Relaxed structures from a DFT study of the gas-phase protolysis IrCp(CO)2 + HCOOH → Ir(HCOO)(CO)2 + CpH

They can include metastable forms and fragments. Learned potentials proposed many of the starting structures.

A free molecule (3 C, 1 H, 1 Ir and 4 O atoms, singlet), relaxed in ωB97X-D3(BJ):
9
pbc="F F F"
Ir -0.033 0.113 0.291
C -0.262 1.781 1.038
O -0.404 2.83 1.47
C -0.075 -0.61 1.985
O -0.097 -1.09 3.023
O 0.076 0.47 -1.796
C 0.223 -0.773 -1.995
H 0.337 -1.17 -3.02
O 0.235 -1.551 -0.995

The reactants' complex (8 C, 7 H, 1 Ir and 4 O atoms, singlet), relaxed in ωB97X-D3(BJ):
20
pbc="F F F"
Ir -0.749 -0.73 -0.249
C -1.865 -0.458 1.729
H -2.765 -1.011 1.993
C -1.805 0.782 1.023
H -2.662 1.355 0.671
C -0.426 1.194 0.923
H -0.048 2.11 0.472
C 0.37 0.181 1.512
H 1.455 0.196 1.585
C -0.516 -0.858 1.976
H -0.208 -1.77 2.487
C 0.014 -2.319 -0.852
O 0.488 -3.305 -1.2
C -1.459 -0.435 -1.946
O -1.912 -0.236 -2.981
O 2.51 1.801 -0.299
C 2.734 1.332 -1.388
H 3.593 1.631 -2.022
O 2.01 0.401 -2.003
H 1.243 0.137 -1.434
